Relaxed surfaces of PLa2S2Cs (P63/mmc)

Miller indices refer to the conventional cell with roughly a = 4.3 Å, c = 23.1 Å. A slab's termination, or an adsorbate's site, needn't be the most stable one. Unless it was free, the lattice is the bulk crystal's, which may come from another functional.

A (0001) slab (4 Cs, 8 La, 4 P and 8 S atoms), relaxed in r2SCAN+rVV10:
24
Lattice="4.2974 0 0 0 7.4433 0 0 0 39.414" pbc="T T F"
Cs 0 0.045 8.509
S 2.149 6.236 10.649
S 0 2.442 10.71
La 2.149 1.256 12.217
La 0 4.932 12.15
P 2.149 3.736 13.934
P 0 7.421 13.955
La 0 2.478 15.707
La 2.149 6.198 15.703
S 2.149 1.245 17.209
S 0 4.95 17.218
Cs 0 0 19.703
Cs 2.149 3.722 19.711
S 2.149 1.228 22.196
S 0 4.966 22.205
La 0 2.477 23.711
La 2.149 6.2 23.707
P 0 0.014 25.48
P 2.149 3.699 25.459
La 0 4.978 27.197
La 2.149 1.21 27.264
S 2.149 6.164 28.705
S 0 2.514 28.765
Cs 2.149 3.767 30.905

A (0001) slab (8 Cs, 16 La, 8 P and 16 S atoms), relaxed in r2SCAN+rVV10 with the first 26 atoms held:
48
Lattice="4.2974 0 0 0 7.4433 0 0 0 62.4481" pbc="T T F"
Cs 0 0 19.707
Cs 2.149 3.722 19.707
S 2.149 1.241 22.198
S 0 4.962 22.198
La 0 2.481 23.705
La 2.149 6.203 23.705
P 0 0 25.466
P 2.149 3.722 25.466
La 2.149 1.241 27.226
La 0 4.962 27.226
S 0 2.481 28.733
S 2.149 6.203 28.733
Cs 0 0 31.224
Cs 2.149 3.722 31.224
S 0 2.481 33.715
S 2.149 6.203 33.715
La 2.149 1.241 35.222
La 0 4.962 35.222
P 0 0 36.983
P 2.149 3.722 36.983
La 0 2.481 38.743
La 2.149 6.203 38.743
S 2.149 1.241 40.25
S 0 4.962 40.25
Cs 0 0 42.741
Cs 2.149 3.722 42.741
Cs 0 0.045 8.509
S 2.149 6.236 10.649
S 0 2.442 10.71
La 2.149 1.256 12.217
La 0 4.932 12.15
P 2.149 3.736 13.934
P 0 7.42 13.955
La 0 2.478 15.707
La 2.149 6.198 15.703
S 2.149 1.245 17.209
S 0 4.95 17.218
S 2.149 1.228 45.23
S 0 4.966 45.239
La 0 2.477 46.745
La 2.149 6.2 46.741
P 0 0.014 48.514
P 2.149 3.699 48.493
La 0 4.978 50.231
La 2.149 1.21 50.298
S 2.149 6.164 51.739
S 0 2.514 51.799
Cs 2.149 3.767 53.939
